Trigonal MgBe2F6 from first principles

MgBe2F6 was modelled from MgZn2F6 (P-31m; itself a constructed crystal) by replacing Zn by Be.

Structure relaxed by r2SCAN in our DFT code. Also run on that structure: the hybrid HSE06 (VASP). Relaxed separately: PBEsol (our DFT code).

Computing times, on virtual CPUs of a shared AMD EPYC server
Method | k-points | One run
r2SCAN (our DFT code) | 6×6×6 | 15 s on 1 CPU
PBEsol (our DFT code) | 6×6×6 | 12 s on 1 CPU
rMS-RPBEl (VASP) | 6×6×6 | not given
r2SCAN+rVV10 (our DFT code) | 6×6×6 | 7.9 s on 1 CPU
HSE06 (VASP) | 3×3×3 | not given
DD-RSH-CAM (VASP) | 3×3×3 | not given
HSE06+BSE (VASP) | 5×5×5 | not given
One run is the wall time to compute the 9-atom cell from scratch, at fixed geometry with those k-points, plus any analysis of its bands, orbitals and charges, which differs between methods. One run of DD-RSH-CAM (VASP) leaves out the run for its permittivity. The time of a method with +BSE in its name includes its semilocal bands and screening, but not the run whose gap it borrows.

The crystal is trigonal (P-31m). Its primitive cell in POSCAR format:
MgBe2F6
1.0
4.499 0 0
-2.2495 3.8962 0
0 0 4.3435
F Mg Be
6 1 2
Direct
0.3565 0 0.279
0.6435 0 0.721
0 0.3565 0.279
0 0.6435 0.721
0.6435 0.6435 0.279
0.3565 0.3565 0.721
0 0 0
0.3333 0.6667 0.5
0.6667 0.3333 0.5

Mg has 6 F at 2.01 Å; Be has 6 F at 1.74 Å.

Band gap (eV): r2SCAN gives 9.57, HSE06 gives 10.94, PBEsol gives 8.29
Formation energy (eV/atom): r2SCAN gives −3.453, PBEsol gives −3.201
Volume per atom (Å³): r2SCAN gives 8.46, PBEsol gives 8.54
Mean static permittivity: r2SCAN gives 12.0, PBEsol gives 11.6
Bulk modulus (GPa): PBEsol gives 123
Harmonic-mean electron mass (m_e): r2SCAN gives 0.590, PBEsol gives 0.586

In r2SCAN the gap is indirect; the valence edge is mainly F p; the conduction edge is mainly Mg s, F s and Be s. The hybrid DD-RSH-CAM in the program VASP disagrees on the band gap, giving 15.53 eV. Excitons were added by the Bethe-Salpeter equation (HSE06+BSE, in VASP), on PBEsol bands moved rigidly to the gap of HSE06. In tests, such excitons' binding energies lay up to 35% above those of published calculations. The ions are held still. In a polar crystal their screening weakens the real binding, at times severalfold if it is well under 1 eV. The equation's k-mesh and limited bands can put its refractive index 5% off, or 10% near the absorption edge. HSE06's gap is often 1 to 3 eV too narrow in a wide-gap crystal, and about 1 eV in a thin film, which puts the excitons too low by as much, and an index up to 15% too high. In HSE06+BSE, the lowest direct exciton's binding energy is 1.58 eV, the lowest bright exciton's energy is 9.43 eV and the mean refractive index at 589 nm is 1.50. The binding energy counts from the smallest direct gap, and that exciton is bright.

At 0 K, r2SCAN finds no imaginary vibration at the zone centre.